Relaxed structures from a DFT study of (benzene)(1,3-cyclohexadiene)ruthenium adsorbed on W(110), with half a layer of O in threefold hollows (2×1)

They can include metastable forms and reference structures, such as a clean host or a free molecule. Learned potentials proposed many of the starting structures, and made any amorphous part.

A slab (C12H14O8RuW64), relaxed in r2SCAN+rVV10 with the first 32 atoms held:
99
Lattice="10.9511 0 0 -3.6504 10.3248 0 0 0 29" pbc="T T F"
W 0.913 1.291 5
W 3.65 1.291 5
W 6.388 1.291 5
W 9.126 1.291 5
W 0 3.872 5
W 2.738 3.872 5
W 5.476 3.872 5
W 8.213 3.872 5
W -0.913 6.453 5
W 1.825 6.453 5
W 4.563 6.453 5
W 7.301 6.453 5
W -1.825 9.034 5
W 0.913 9.034 5
W 3.65 9.034 5
W 6.388 9.034 5
W 0 0 7.235
W 2.738 0 7.235
W 5.476 0 7.235
W 8.213 0 7.235
W -0.913 2.581 7.235
W 1.825 2.581 7.235
W 4.563 2.581 7.235
W 7.301 2.581 7.235
W -1.825 5.162 7.235
W 0.913 5.162 7.235
W 3.65 5.162 7.235
W 6.388 5.162 7.235
W -2.738 7.744 7.235
W 0 7.744 7.235
W 2.738 7.744 7.235
W 5.476 7.744 7.235
W 0.904 1.3 9.5
W 3.632 1.301 9.462
W 6.377 1.301 9.501
W 9.106 1.301 9.459
W -0.007 3.881 9.497
W 2.72 3.884 9.464
W 5.464 3.883 9.501
W 8.195 3.882 9.459
W -0.921 6.462 9.498
W 1.808 6.464 9.462
W 4.553 6.462 9.501
W 7.283 6.465 9.459
W -1.835 9.044 9.499
W 0.895 9.046 9.461
W 3.641 9.045 9.499
W 6.371 9.048 9.459
W 5.377 0.083 11.667
W 10.85 0.084 11.662
W 1.841 2.556 11.72
W 7.315 2.555 11.716
W 4.465 2.661 11.663
W 9.933 2.659 11.655
W 0.924 5.139 11.717
W 6.407 5.138 11.711
W 3.548 5.246 11.674
W 9.024 5.248 11.661
W 0.016 7.719 11.716
W 5.493 7.724 11.711
W 2.639 7.831 11.66
W 8.118 7.828 11.662
W -0.897 10.299 11.717
W 4.575 10.3 11.717
O 0.409 3.484 12.84
O 1.334 0.902 12.862
O 6.809 0.906 12.864
O 5.904 3.487 12.865
O -0.492 6.067 12.861
O 5.013 6.084 12.857
O -1.401 8.649 12.862
O 4.075 8.647 12.863
H 4.613 4.419 14.716
C 3.556 4.348 14.935
H 3.244 6.493 14.858
C 2.774 5.529 15.009
H 3.572 2.172 15.102
C 2.969 3.07 15.16
C 1.422 5.444 15.438
C 1.605 3.003 15.539
H 0.833 6.346 15.552
C 0.827 4.176 15.658
H 1.161 2.041 15.759
H -0.208 4.108 15.967
Ru 2.643 4.377 16.941
H 5.256 5.2 17.698
C 4.404 4.713 18.166
H 5.357 2.809 18.328
H 3.365 6.645 18.495
C 3.335 5.564 18.577
C 2.222 3.456 18.845
H 1.284 2.914 18.94
C 4.729 3.455 18.945
C 2.141 4.881 18.948
H 3.439 1.704 18.959
H 1.227 5.418 19.173
C 3.444 2.722 19.357
H 5.33 3.715 19.827
H 3.383 2.624 20.449

A slab (C12H14O8RuW64), relaxed in r2SCAN+rVV10 with the first 32 atoms held:
99
Lattice="10.9511 0 0 -3.6504 10.3248 0 0 0 29" pbc="T T F"
W 0.913 1.291 5
W 3.65 1.291 5
W 6.388 1.291 5
W 9.126 1.291 5
W 0 3.872 5
W 2.738 3.872 5
W 5.476 3.872 5
W 8.213 3.872 5
W -0.913 6.453 5
W 1.825 6.453 5
W 4.563 6.453 5
W 7.301 6.453 5
W -1.825 9.034 5
W 0.913 9.034 5
W 3.65 9.034 5
W 6.388 9.034 5
W 0 0 7.235
W 2.738 0 7.235
W 5.476 0 7.235
W 8.213 0 7.235
W -0.913 2.581 7.235
W 1.825 2.581 7.235
W 4.563 2.581 7.235
W 7.301 2.581 7.235
W -1.825 5.162 7.235
W 0.913 5.162 7.235
W 3.65 5.162 7.235
W 6.388 5.162 7.235
W -2.738 7.744 7.235
W 0 7.744 7.235
W 2.738 7.744 7.235
W 5.476 7.744 7.235
W 0.903 1.301 9.497
W 3.633 1.301 9.458
W 6.378 1.3 9.501
W 9.107 1.304 9.463
W -0.01 3.881 9.499
W 2.721 3.885 9.463
W 5.464 3.883 9.5
W 8.195 3.882 9.46
W -0.921 6.462 9.498
W 1.81 6.463 9.464
W 4.552 6.463 9.502
W 7.283 6.465 9.459
W -1.834 9.043 9.498
W 0.896 9.045 9.46
W 3.641 9.045 9.501
W 6.371 9.05 9.458
W 5.376 0.083 11.665
W 10.85 0.085 11.661
W 1.835 2.555 11.705
W 7.313 2.556 11.719
W 4.462 2.661 11.66
W 9.935 2.665 11.666
W 0.917 5.136 11.711
W 6.404 5.137 11.708
W 3.543 5.236 11.691
W 9.022 5.245 11.662
W 0.016 7.718 11.718
W 5.493 7.725 11.708
W 2.639 7.826 11.665
W 8.117 7.829 11.659
W -0.898 10.297 11.71
W 4.575 10.303 11.719
O 5.015 6.096 12.846
O 1.338 0.904 12.856
O 6.805 0.906 12.868
O 0.433 3.486 12.862
O 5.895 3.488 12.863
O -0.496 6.068 12.856
O -1.404 8.65 12.857
O 4.075 8.651 12.857
H 3.001 4.432 13.958
H 3.583 1.253 14.417
H 2.178 6.825 14.774
H 1.007 5.524 14.917
H 5.271 4.789 15.026
C 3.044 4.862 14.975
H 1.246 1.635 15.185
C 1.97 5.877 15.296
C 3.384 1.43 15.469
C 4.348 4.971 15.56
C 2.051 1.643 15.909
H 5.477 1.345 16.03
C 4.463 1.491 16.384
Ru 3.304 3.39 16.52
C 1.91 6.096 16.814
C 4.31 5.221 16.96
H 2.019 7.162 17.057
H 0.935 5.79 17.202
C 1.792 1.931 17.262
C 2.991 5.294 17.509
H 0.784 2.134 17.595
H 5.214 5.222 17.56
C 4.206 1.749 17.752
C 2.882 2.005 18.178
H 5.023 1.817 18.459
H 2.925 5.283 18.595
H 2.694 2.28 19.208

A slab (C12H14O8RuW64), relaxed in r2SCAN+rVV10 with the first 32 atoms held:
99
Lattice="10.9511 0 0 -3.6504 10.3248 0 0 0 29" pbc="T T F"
W 0.913 1.291 5
W 3.65 1.291 5
W 6.388 1.291 5
W 9.126 1.291 5
W 0 3.872 5
W 2.738 3.872 5
W 5.476 3.872 5
W 8.213 3.872 5
W -0.913 6.453 5
W 1.825 6.453 5
W 4.563 6.453 5
W 7.301 6.453 5
W -1.825 9.034 5
W 0.913 9.034 5
W 3.65 9.034 5
W 6.388 9.034 5
W 0 0 7.235
W 2.738 0 7.235
W 5.476 0 7.235
W 8.213 0 7.235
W -0.913 2.581 7.235
W 1.825 2.581 7.235
W 4.563 2.581 7.235
W 7.301 2.581 7.235
W -1.825 5.162 7.235
W 0.913 5.162 7.235
W 3.65 5.162 7.235
W 6.388 5.162 7.235
W -2.738 7.744 7.235
W 0 7.744 7.235
W 2.738 7.744 7.235
W 5.476 7.744 7.235
W 0.903 1.301 9.499
W 3.633 1.304 9.459
W 6.379 1.3 9.499
W 9.108 1.302 9.461
W -0.011 3.882 9.501
W 2.718 3.882 9.459
W 5.468 3.881 9.5
W 8.195 3.883 9.462
W -0.924 6.464 9.501
W 1.807 6.464 9.459
W 4.556 6.462 9.497
W 7.283 6.465 9.464
W -1.835 9.044 9.501
W 0.895 9.046 9.46
W 3.642 9.043 9.499
W 6.371 9.046 9.461
W 5.381 0.084 11.662
W 10.853 0.088 11.661
W 1.837 2.557 11.717
W 7.316 2.556 11.717
W 4.462 2.665 11.662
W 9.94 2.664 11.667
W 0.927 5.136 11.716
W 6.404 5.137 11.719
W 3.545 5.24 11.655
W 9.028 5.242 11.665
W 0.018 7.72 11.711
W 5.488 7.72 11.716
W 2.636 7.829 11.661
W 8.111 7.827 11.672
W -0.895 10.305 11.712
W 4.58 10.3 11.717
O 4.972 6.065 12.84
O 1.337 0.903 12.863
O 6.813 0.906 12.862
O 0.42 3.487 12.865
O 5.897 3.483 12.861
O -0.482 6.068 12.865
O 4.073 8.648 12.862
O -1.377 8.665 12.857
H -1.75 7.022 14.696
C 8.152 6.895 14.922
H 7.735 9.023 14.889
C 7.313 8.035 15.025
H 8.278 4.722 15.057
C 7.631 5.588 15.131
C 6.273 5.448 15.523
C 5.969 7.877 15.46
H 5.337 8.747 15.591
H 5.88 4.461 15.734
C 5.439 6.578 15.662
H 4.41 6.454 15.974
Ru 7.258 6.846 16.935
H -1.172 7.921 17.679
C -1.956 7.326 18.142
H -0.789 5.538 18.221
C 7.849 8.039 18.606
H -3.194 9.118 18.569
H 8.382 4.203 18.807
C 6.978 5.812 18.807
H 6.107 5.167 18.895
C -1.479 6.084 18.868
C 6.746 7.214 18.971
H 5.783 7.639 19.232
C 8.284 5.193 19.26
H -0.902 6.377 19.755
H 8.257 5.032 20.346

A slab (C12H14O8RuW64), relaxed in r2SCAN+rVV10 with the first 32 atoms held:
99
Lattice="10.9511 0 0 -3.6504 10.3248 0 0 0 29" pbc="T T F"
W 0.913 1.291 5
W 3.65 1.291 5
W 6.388 1.291 5
W 9.126 1.291 5
W 0 3.872 5
W 2.738 3.872 5
W 5.476 3.872 5
W 8.213 3.872 5
W -0.913 6.453 5
W 1.825 6.453 5
W 4.563 6.453 5
W 7.301 6.453 5
W -1.825 9.034 5
W 0.913 9.034 5
W 3.65 9.034 5
W 6.388 9.034 5
W 0 0 7.235
W 2.738 0 7.235
W 5.476 0 7.235
W 8.213 0 7.235
W -0.913 2.581 7.235
W 1.825 2.581 7.235
W 4.563 2.581 7.235
W 7.301 2.581 7.235
W -1.825 5.162 7.235
W 0.913 5.162 7.235
W 3.65 5.162 7.235
W 6.388 5.162 7.235
W -2.738 7.744 7.235
W 0 7.744 7.235
W 2.738 7.744 7.235
W 5.476 7.744 7.235
W 0.905 1.299 9.498
W 3.634 1.302 9.463
W 6.378 1.3 9.502
W 9.108 1.302 9.46
W -0.01 3.881 9.499
W 2.72 3.883 9.46
W 5.467 3.882 9.499
W 8.197 3.885 9.46
W -0.922 6.462 9.498
W 1.808 6.463 9.459
W 4.553 6.463 9.5
W 7.282 6.464 9.461
W -1.835 9.043 9.498
W 0.895 9.047 9.462
W 3.639 9.046 9.501
W 6.37 9.045 9.46
W 5.373 0.077 11.68
W 10.85 0.086 11.663
W 1.84 2.558 11.716
W 7.318 2.559 11.712
W 4.464 2.671 11.659
W 9.942 2.665 11.662
W 0.929 5.138 11.715
W 6.404 5.14 11.717
W 3.552 5.247 11.667
W 9.028 5.248 11.664
W 0.012 7.718 11.707
W 5.49 7.718 11.717
W 2.639 7.824 11.659
W 8.112 7.825 11.663
W -0.899 10.303 11.716
W 4.582 10.298 11.713
O 1.335 0.908 12.865
O 6.826 0.914 12.851
O 0.425 3.488 12.861
O 5.905 3.489 12.86
O -0.485 6.071 12.86
O 4.985 6.068 12.865
O -1.403 8.64 12.86
O 4.074 8.648 12.862
H 3 0.145 14.492
C 4.041 0.209 14.779
H 0.709 8.384 14.774
C 1.159 9.349 14.98
H 4.004 2.359 15.092
C 4.603 1.459 15.172
C 2.474 9.417 15.493
H 3.041 8.508 15.643
C 5.917 1.534 15.677
C 6.658 0.344 15.886
H 6.327 2.492 15.969
H 7.65 0.394 16.318
Ru 4.703 0.096 16.909
H -1.928 8.87 17.566
H 1.464 0.825 17.729
H 0.307 7.866 17.884
C 0.127 8.906 18.145
H 3.422 2.251 18.238
C 3.482 1.17 18.338
C -1.325 9.266 18.386
C 2.152 0.463 18.497
C 1.168 9.571 18.862
C 4.657 0.657 18.968
H 2.074 9.079 19.196
H -1.68 8.765 19.297
H 5.436 1.285 19.384
H 1.706 0.737 19.463

A slab (C12H14O8RuW64), relaxed in r2SCAN+rVV10 with the first 32 atoms held:
99
Lattice="10.9511 0 0 -3.6504 10.3248 0 0 0 29" pbc="T T F"
W 0.913 1.291 5
W 3.65 1.291 5
W 6.388 1.291 5
W 9.126 1.291 5
W 0 3.872 5
W 2.738 3.872 5
W 5.476 3.872 5
W 8.213 3.872 5
W -0.913 6.453 5
W 1.825 6.453 5
W 4.563 6.453 5
W 7.301 6.453 5
W -1.825 9.034 5
W 0.913 9.034 5
W 3.65 9.034 5
W 6.388 9.034 5
W 0 0 7.235
W 2.738 0 7.235
W 5.476 0 7.235
W 8.213 0 7.235
W -0.913 2.581 7.235
W 1.825 2.581 7.235
W 4.563 2.581 7.235
W 7.301 2.581 7.235
W -1.825 5.162 7.235
W 0.913 5.162 7.235
W 3.65 5.162 7.235
W 6.388 5.162 7.235
W -2.738 7.744 7.235
W 0 7.744 7.235
W 2.738 7.744 7.235
W 5.476 7.744 7.235
W 7.29 6.469 9.45
W 0.902 1.296 9.498
W 3.636 1.299 9.465
W 6.371 1.305 9.508
W 9.105 1.3 9.462
W -0.008 3.88 9.491
W 2.726 3.882 9.463
W 5.462 3.886 9.507
W 8.198 3.879 9.454
W -0.921 6.463 9.496
W 1.812 6.464 9.46
W 4.556 6.471 9.499
W -1.835 9.043 9.499
W 0.896 9.046 9.463
W 3.64 9.045 9.501
W 6.37 9.05 9.462
W 5.372 0.093 11.672
W 10.848 0.085 11.669
W 1.82 2.549 11.694
W 7.324 2.56 11.717
W 4.446 2.652 11.704
W 9.923 2.661 11.66
W 0.913 5.127 11.697
W 3.526 5.213 11.698
W 6.422 5.16 11.661
W 9.027 5.25 11.664
W 0.025 7.721 11.715
W 5.489 7.717 11.711
W 2.646 7.809 11.659
W 8.12 7.836 11.66
W -0.895 10.302 11.716
W 4.57 10.294 11.722
O 1.337 0.896 12.87
O 6.818 0.911 12.874
O 0.425 3.471 12.862
O 5.96 3.529 12.93
O 5.065 6.034 12.936
O -0.476 6.069 12.853
O -1.397 8.65 12.859
O 4.083 8.638 12.869
Ru 4.377 4.323 14.063
H 2.268 2.376 14.53
H 1.581 4.794 14.611
H 6.708 5.316 14.763
C 2.886 3.103 15.044
H 8.248 3.406 15.117
C 2.492 4.472 15.1
C 7.721 5.493 15.113
H 7.471 7.627 15.17
H 4.556 1.782 15.304
C 8.581 4.418 15.325
C 8.143 6.796 15.355
C 4.181 2.782 15.509
H 3.233 6.442 15.513
C 3.429 5.379 15.637
C -1.082 4.652 15.794
C -1.518 7.026 15.818
H -0.405 3.82 15.95
C -0.661 5.954 16.043
H -1.178 8.041 15.985
H 0.346 6.136 16.402
H 5.889 3.471 16.589
C 4.8 3.508 16.684
C 4.323 4.978 16.793
H 5.183 5.651 16.832
H 4.564 2.957 17.603
H 3.772 5.136 17.728

A slab (C12H14O8RuW64), relaxed in r2SCAN+rVV10 with the first 32 atoms held:
99
Lattice="10.9511 0 0 -3.6504 10.3248 0 0 0 29" pbc="T T F"
W 0.913 1.291 5
W 3.65 1.291 5
W 6.388 1.291 5
W 9.126 1.291 5
W 0 3.872 5
W 2.738 3.872 5
W 5.476 3.872 5
W 8.213 3.872 5
W -0.913 6.453 5
W 1.825 6.453 5
W 4.563 6.453 5
W 7.301 6.453 5
W -1.825 9.034 5
W 0.913 9.034 5
W 3.65 9.034 5
W 6.388 9.034 5
W 0 0 7.235
W 2.738 0 7.235
W 5.476 0 7.235
W 8.213 0 7.235
W -0.913 2.581 7.235
W 1.825 2.581 7.235
W 4.563 2.581 7.235
W 7.301 2.581 7.235
W -1.825 5.162 7.235
W 0.913 5.162 7.235
W 3.65 5.162 7.235
W 6.388 5.162 7.235
W -2.738 7.744 7.235
W 0 7.744 7.235
W 2.738 7.744 7.235
W 5.476 7.744 7.235
W 0.895 9.047 9.45
W 0.899 1.305 9.502
W 3.631 1.304 9.461
W 6.371 1.285 9.472
W 9.108 1.3 9.472
W -0.015 3.887 9.517
W 2.72 3.882 9.452
W 5.465 3.869 9.491
W 8.204 3.883 9.497
W -0.913 6.472 9.49
W 1.812 6.467 9.454
W 4.555 6.462 9.489
W 7.294 6.461 9.464
W -1.835 9.048 9.5
W 3.642 9.038 9.495
W 6.371 9.047 9.461
W 5.373 0.072 11.636
W 3.561 5.246 11.649
W 10.845 0.104 11.665
W 7.299 2.498 11.707
W 1.842 2.558 11.706
W 4.471 2.686 11.655
W 0.935 5.144 11.703
W 6.363 5.149 11.7
W 0.02 7.73 11.69
W 5.499 7.707 11.714
W 2.647 7.826 11.661
W 8.127 7.826 11.656
W -0.899 10.302 11.717
W 4.581 10.279 11.718
W 9.926 2.665 11.757
W 9.042 5.251 11.767
O 6.788 0.823 12.861
O 1.338 0.91 12.852
O 0.487 3.49 12.88
O 5.974 3.458 12.93
O -0.389 6.133 12.88
O 4.983 6.069 12.876
O -1.402 8.648 12.855
O 4.069 8.629 12.858
Ru 8.088 4.027 13.639
H 5.333 1.715 14.602
H 3.904 3.727 14.885
H -0.323 4.213 14.853
C 4.313 1.614 14.952
H -1.707 6.301 14.995
C 3.511 2.743 15.118
H 0.775 9.797 15.106
C 3.803 0.35 15.244
H 9.477 2.013 15.171
C -1.356 4.157 15.164
C 8.811 5.345 15.264
H 6.787 6.035 15.294
C 8.92 2.924 15.365
C 7.432 5.175 15.451
C 2.213 2.607 15.602
C 2.502 0.218 15.715
H 1.596 3.486 15.74
H 5.899 3.752 15.832
C 1.712 1.347 15.903
H -1.55 9.559 15.926
H 7.239 1.909 16.225
H 0.699 1.243 16.274
C 6.853 4.05 16.272
C 7.797 2.837 16.371
H 6.607 4.432 17.271
H 8.232 2.778 17.377

A slab (C12H14O8RuW64), relaxed in rev-vdW-DF2 with the first 32 atoms held:
99
Lattice="10.9873 0 0 -3.6624 10.3589 0 0 0 29.0957" pbc="T T F"
W 0.916 1.295 5.017
W 3.662 1.295 5.017
W 6.409 1.295 5.017
W 9.156 1.295 5.017
W 0 3.885 5.017
W 2.747 3.885 5.017
W 5.494 3.885 5.017
W 8.24 3.885 5.017
W -0.916 6.474 5.017
W 1.831 6.474 5.017
W 4.578 6.474 5.017
W 7.325 6.474 5.017
W -1.831 9.064 5.017
W 0.916 9.064 5.017
W 3.662 9.064 5.017
W 6.409 9.064 5.017
W 0 0 7.259
W 2.747 0 7.259
W 5.494 0 7.259
W 8.24 0 7.259
W -0.916 2.59 7.259
W 1.831 2.59 7.259
W 4.578 2.59 7.259
W 7.325 2.59 7.259
W -1.831 5.179 7.259
W 0.916 5.179 7.259
W 3.662 5.179 7.259
W 6.409 5.179 7.259
W -2.747 7.77 7.259
W 0 7.77 7.259
W 2.747 7.77 7.259
W 5.494 7.77 7.259
W 0.904 1.305 9.527
W 3.644 1.307 9.486
W 6.399 1.305 9.529
W 9.136 1.308 9.491
W -0.012 3.894 9.527
W 2.728 3.899 9.49
W 5.482 3.895 9.528
W 8.221 3.897 9.489
W -0.926 6.484 9.528
W 1.814 6.487 9.491
W 4.566 6.484 9.531
W 7.306 6.488 9.489
W -1.842 9.073 9.528
W 0.898 9.076 9.489
W 3.651 9.075 9.53
W 6.39 9.079 9.489
W 5.389 0.091 11.7
W 10.881 0.092 11.701
W 1.836 2.568 11.739
W 7.331 2.57 11.75
W 4.472 2.68 11.695
W 9.964 2.68 11.703
W 0.917 5.159 11.742
W 6.418 5.159 11.743
W 3.552 5.266 11.716
W 9.048 5.269 11.7
W 0.01 7.749 11.749
W 5.504 7.753 11.745
W 2.643 7.86 11.703
W 8.137 7.861 11.7
W -0.908 10.337 11.741
W 4.585 10.341 11.751
O 1.347 0.913 12.905
O 6.832 0.914 12.913
O 0.432 3.501 12.903
O 5.917 3.504 12.908
O -0.493 6.092 12.902
O 5.021 6.108 12.897
O -1.405 8.684 12.903
O 4.088 8.683 12.905
H 2.994 4.387 14.139
H 3.907 1.313 14.304
C 2.952 4.708 15.199
H 0.808 4.874 15.195
H 1.647 6.429 15.164
H 5.144 5.144 15.252
H 1.675 1.149 15.427
C 3.846 1.372 15.395
H 5.993 1.631 15.635
C 1.673 5.414 15.609
C 4.206 5.062 15.802
C 2.572 1.276 16.033
C 5.033 1.559 16.149
Ru 3.563 3.198 16.63
C 1.59 5.489 17.144
C 4.137 5.174 17.225
C 2.488 1.407 17.436
H 0.71 4.935 17.508
H 1.458 6.535 17.48
C 4.947 1.69 17.56
C 2.839 4.901 17.776
H 5.031 5.337 17.831
H 1.519 1.382 17.933
C 3.677 1.64 18.196
H 5.845 1.87 18.152
H 2.794 4.78 18.864
H 3.605 1.797 19.273

A slab (C12H14O8RuW64), relaxed in vdW-DF2 with the first 32 atoms held:
99
Lattice="11.2424 0 0 -3.7475 10.5994 0 0 0 29.7714" pbc="T T F"
W 0.937 1.325 5.133
W 3.747 1.325 5.133
W 6.558 1.325 5.133
W 9.369 1.325 5.133
W 0 3.975 5.133
W 2.811 3.975 5.133
W 5.622 3.975 5.133
W 8.431 3.975 5.133
W -0.937 6.625 5.133
W 1.873 6.625 5.133
W 4.684 6.625 5.133
W 7.495 6.625 5.133
W -1.874 9.274 5.133
W 0.937 9.274 5.133
W 3.747 9.274 5.133
W 6.558 9.274 5.133
W 0 0 7.428
W 2.811 0 7.428
W 5.622 0 7.428
W 8.431 0 7.428
W -0.937 2.65 7.428
W 1.873 2.65 7.428
W 4.684 2.65 7.428
W 7.495 2.65 7.428
W -1.874 5.299 7.428
W 0.937 5.299 7.428
W 3.747 5.299 7.428
W 6.558 5.299 7.428
W -2.811 7.95 7.428
W 0 7.95 7.428
W 2.811 7.95 7.428
W 5.622 7.95 7.428
W 3.728 1.338 9.707
W 9.349 1.339 9.714
W 2.791 3.989 9.709
W 8.413 3.988 9.713
W 1.855 6.639 9.71
W 7.476 6.638 9.713
W 0.918 9.287 9.71
W 6.539 9.289 9.713
W 0.928 1.334 9.753
W 6.551 1.335 9.753
W -0.009 3.984 9.753
W 5.613 3.985 9.752
W -0.946 6.634 9.754
W 4.675 6.635 9.754
W -1.882 9.284 9.753
W 3.739 9.285 9.755
W 5.505 0.093 11.97
W 11.125 0.093 11.978
W 1.899 2.618 12.017
W 7.521 2.62 12.03
W 4.568 2.744 11.965
W 10.188 2.741 11.979
W 0.959 5.269 12.019
W 6.586 5.269 12.025
W 3.628 5.393 11.974
W 9.251 5.391 11.978
W 0.029 7.919 12.028
W 5.65 7.921 12.028
W 2.695 8.043 11.977
W 8.316 8.042 11.977
W -0.91 10.567 12.018
W 4.711 10.571 12.031
O 1.387 0.922 13.19
O 6.994 0.921 13.194
O 0.449 3.572 13.185
O 6.057 3.571 13.189
O -0.495 6.221 13.185
O 5.131 6.226 13.182
O -1.432 8.873 13.185
O 4.187 8.872 13.187
H 2.938 4.395 14.634
H 4.212 1.171 14.747
H 1.938 0.908 15.735
C 2.944 4.671 15.686
H 5.113 5.135 15.652
C 4.09 1.204 15.822
H 1.517 6.292 15.758
H 0.799 4.695 15.859
H 6.205 1.512 16.195
C 4.212 5.038 16.245
C 1.647 5.294 16.202
C 2.789 1.053 16.387
C 5.227 1.407 16.648
Ru 3.654 3.099 17.102
C 4.23 5.135 17.674
C 2.624 1.125 17.792
C 1.669 5.389 17.755
C 5.063 1.478 18.057
H 1.536 6.432 18.076
H 1.642 1.03 18.232
H 0.834 4.827 18.183
H 5.155 5.304 18.213
C 2.983 4.848 18.324
C 3.764 1.364 18.623
H 5.92 1.643 18.698
H 3.009 4.742 19.405
H 3.635 1.453 19.693

A slab (C12H14O8RuW64), relaxed in rev-vdW-DF2 with the first 32 atoms held:
99
Lattice="10.9873 0 0 -3.6624 10.3589 0 0 0 29.0957" pbc="T T F"
W 0.916 1.295 5.017
W 3.662 1.295 5.017
W 6.409 1.295 5.017
W 9.156 1.295 5.017
W 0 3.885 5.017
W 2.747 3.885 5.017
W 5.494 3.885 5.017
W 8.24 3.885 5.017
W -0.916 6.474 5.017
W 1.831 6.474 5.017
W 4.578 6.474 5.017
W 7.325 6.474 5.017
W -1.831 9.064 5.017
W 0.916 9.064 5.017
W 3.662 9.064 5.017
W 6.409 9.064 5.017
W 0 0 7.259
W 2.747 0 7.259
W 5.494 0 7.259
W 8.24 0 7.259
W -0.916 2.59 7.259
W 1.831 2.59 7.259
W 4.578 2.59 7.259
W 7.325 2.59 7.259
W -1.831 5.179 7.259
W 0.916 5.179 7.259
W 3.662 5.179 7.259
W 6.409 5.179 7.259
W -2.747 7.77 7.259
W 0 7.77 7.259
W 2.747 7.77 7.259
W 5.494 7.77 7.259
W 0.9 1.309 9.531
W 3.642 1.31 9.489
W 6.392 1.29 9.5
W 9.137 1.306 9.502
W -0.016 3.9 9.545
W 2.728 3.897 9.48
W 5.483 3.882 9.52
W 8.23 3.899 9.528
W -0.917 6.493 9.518
W 1.818 6.49 9.483
W 4.57 6.483 9.519
W 7.318 6.483 9.494
W -1.843 9.078 9.528
W 0.897 9.079 9.478
W 3.654 9.067 9.525
W 6.392 9.079 9.49
W 5.386 0.078 11.672
W 10.878 0.112 11.704
W 7.316 2.512 11.74
W 1.843 2.571 11.737
W 4.482 2.701 11.691
W 0.933 5.164 11.735
W 6.383 5.165 11.738
W 3.569 5.269 11.689
W 5.513 7.735 11.747
W 0.015 7.76 11.721
W 2.652 7.858 11.697
W 8.149 7.858 11.693
W -0.908 10.34 11.747
W 9.957 2.68 11.794
W 9.072 5.277 11.804
W 4.591 10.318 11.751
O 6.81 0.833 12.906
O 1.348 0.917 12.899
O 0.492 3.506 12.926
O 5.002 6.09 12.921
O -0.387 6.16 12.925
O -1.405 8.68 12.898
O 4.085 8.661 12.903
O 5.983 3.467 12.977
Ru 8.119 4.046 13.68
H 5.315 1.692 14.722
H -0.322 4.205 14.929
C 4.301 1.518 15.086
H 3.767 3.615 15.1
H -1.701 6.316 15.065
H 9.491 2.002 15.228
C -1.367 4.156 15.231
H 0.884 9.73 15.159
C 3.869 0.212 15.335
C 3.435 2.594 15.304
C 8.841 5.355 15.326
H 6.81 6.063 15.344
C 8.934 2.924 15.423
C 7.454 5.193 15.504
C 2.146 2.363 15.789
C -1.087 10.342 15.809
H 5.893 3.785 15.879
C 1.718 1.059 16.042
H 1.472 3.203 15.964
H -1.43 9.321 15.986
H 7.222 1.91 16.241
C 6.86 4.066 16.32
H 0.706 0.88 16.41
C 7.792 2.836 16.41
H 6.622 4.449 17.33
H 8.214 2.753 17.43

A slab (C12H14O8RuW64), relaxed in vdW-DF2 with the first 32 atoms held:
99
Lattice="11.2424 0 0 -3.7475 10.5994 0 0 0 29.7714" pbc="T T F"
W 0.937 1.325 5.133
W 3.747 1.325 5.133
W 6.558 1.325 5.133
W 9.369 1.325 5.133
W 0 3.975 5.133
W 2.811 3.975 5.133
W 5.622 3.975 5.133
W 8.431 3.975 5.133
W -0.937 6.625 5.133
W 1.873 6.625 5.133
W 4.684 6.625 5.133
W 7.495 6.625 5.133
W -1.874 9.274 5.133
W 0.937 9.274 5.133
W 3.747 9.274 5.133
W 6.558 9.274 5.133
W 0 0 7.428
W 2.811 0 7.428
W 5.622 0 7.428
W 8.431 0 7.428
W -0.937 2.65 7.428
W 1.873 2.65 7.428
W 4.684 2.65 7.428
W 7.495 2.65 7.428
W -1.874 5.299 7.428
W 0.937 5.299 7.428
W 3.747 5.299 7.428
W 6.558 5.299 7.428
W -2.811 7.95 7.428
W 0 7.95 7.428
W 2.811 7.95 7.428
W 5.622 7.95 7.428
W 3.721 1.334 9.696
W 6.539 1.322 9.728
W 9.344 1.335 9.727
W 2.791 3.986 9.7
W -0.93 6.648 9.737
W 1.861 6.642 9.7
W 4.679 6.632 9.743
W 7.489 6.625 9.725
W 0.922 9.291 9.695
W 3.742 9.278 9.749
W 6.541 9.287 9.716
W 0.917 1.34 9.754
W -0.016 3.996 9.77
W 5.615 3.972 9.751
W 8.421 3.987 9.761
W -1.885 9.287 9.752
W 5.5 0.086 11.94
W 11.119 0.122 11.983
W 1.896 2.621 12.009
W 4.569 2.742 11.954
W 0.978 5.278 12.009
W 3.643 5.397 11.951
W 0.041 7.941 11.992
W 5.667 7.899 12.028
W 2.714 8.036 11.965
W 8.338 8.033 11.97
W 4.712 10.549 12.031
W -0.913 10.575 12.016
W 7.496 2.568 12.052
W 10.184 2.722 12.06
W 6.565 5.257 12.052
W 9.294 5.405 12.098
O 6.966 0.844 13.191
O 1.387 0.924 13.182
O 5.987 3.482 13.243
O 0.513 3.583 13.207
O 5.131 6.21 13.204
O -0.359 6.317 13.212
O 4.191 8.85 13.182
O -1.432 8.876 13.172
Ru 8.436 4.153 13.986
H 5.279 1.175 15.339
H -0.32 4.096 15.46
H -1.555 6.265 15.65
C 4.248 1.153 15.674
H 9.675 1.954 15.671
H 4.019 3.301 15.653
C -1.366 4.089 15.736
H 0.41 9.597 15.763
C 3.539 2.35 15.852
C 9.157 2.888 15.854
C 9.164 5.339 15.854
H 7.224 6.24 15.897
C -0.13 10.524 15.913
H 6.122 3.954 15.977
C 7.777 5.312 15.993
C 2.205 2.316 16.276
C -1.467 10.493 16.33
H 7.278 1.96 16.358
H 1.658 3.242 16.41
C 1.577 1.089 16.515
H -1.959 9.542 16.494
C 7.018 4.128 16.578
C 7.873 2.82 16.672
H 0.541 1.063 16.833
H 6.656 4.409 17.575
H 8.149 2.636 17.719
